Relaxed structures: In0.375Ga0.625As0.75P0.25/In0.5Al0.5P on GaAs(001)

Each layer is strained to the substrate's lattice, and an alloy is one quasirandom cell.

A superlattice of the two layers (Al12As19Ga13In23P29), relaxed in r2SCAN:
96
Lattice="7.9917 0 0 0 7.9917 0 0 0 34.6523" pbc="T T T"
Ga 0 3.997 0.677
Ga 3.997 3.997 0.702
In 0.046 7.986 0.703
In 3.952 7.988 0.705
As 1.995 3.936 2.122
As 5.999 3.993 2.089
As 5.994 7.978 2.238
P 2 0.076 2.284
Ga 2 1.993 3.639
In 2.003 6 3.71
In 5.987 2.025 3.769
In 5.987 5.951 3.784
As 0.137 1.994 5.212
As 3.855 1.994 5.235
As 0.025 6.001 5.358
As 3.969 6 5.385
Ga 0.049 3.957 6.644
Ga 0.078 0.042 6.697
Ga 3.908 0.043 6.736
Ga 3.944 3.954 6.682
As 6.008 0.105 8.027
As 6.009 3.89 7.983
P 1.972 0.005 8.138
As 1.979 3.992 8.105
Ga 1.949 1.977 9.471
Ga 6.05 2.017 9.509
Ga 1.949 6.013 9.479
In 6.037 5.974 9.524
P 0.022 2.064 10.843
As 3.983 2.052 10.823
As 3.869 5.939 10.949
P 0.128 5.923 10.958
Ga 3.941 3.95 12.322
Ga 0.062 3.955 12.272
In 0.086 0.039 12.368
In 3.917 0.047 12.452
As 6 3.984 13.615
As 1.998 3.869 13.799
As 6.021 7.984 13.894
P 1.975 0.125 14.035
In 2.01 5.973 15.339
Ga 2.005 2.014 15.418
In 5.984 2.074 15.372
In 5.982 5.899 15.365
As 3.924 2.015 16.95
As 0.074 2.115 16.893
As 0.008 5.879 16.942
As 3.989 5.983 17
Al 3.999 0.004 18.365
In 7.974 0.009 18.398
Al 0.007 3.995 18.415
Al 3.986 3.997 18.381
P 2.006 3.991 19.673
P 5.982 4.067 19.702
P 2.114 0.006 19.757
P 5.866 7.915 19.814
In 2.044 2.027 21.244
In 5.953 2.031 21.224
In 2.04 5.967 21.231
Al 5.956 5.959 21.157
P 7.867 5.992 22.538
P 7.989 1.995 22.685
P 4.13 5.877 22.664
P 4.005 2.103 22.814
Al 4.033 4.035 24.141
In 7.95 4.038 24.139
In 4.037 7.945 24.137
In 7.947 7.945 24.135
P 2.105 4.116 25.496
P 5.879 4.002 25.617
P 1.997 7.884 25.605
P 5.992 0.001 25.725
Al 2.035 5.968 26.949
In 2.04 2.033 26.957
Al 5.96 2.028 26.96
Al 5.961 5.97 26.953
P 7.99 5.885 28.184
P 7.882 2.102 28.306
P 4.003 6.004 28.313
P 4.118 1.99 28.434
Al 7.95 4.035 29.64
Al 4.038 4.034 29.655
In 7.949 7.95 29.658
Al 4.036 7.954 29.703
P 1.994 4.006 30.845
P 5.998 4.128 31.011
P 2.088 7.989 31.014
P 5.901 7.867 31.161
In 2.013 2.066 32.44
In 5.983 2.048 32.467
In 2.014 5.932 32.461
Al 5.982 5.943 32.541
P 4.065 5.883 33.938
P 7.926 5.897 33.911
P 0.013 2.092 33.957
P 3.986 2.105 33.983
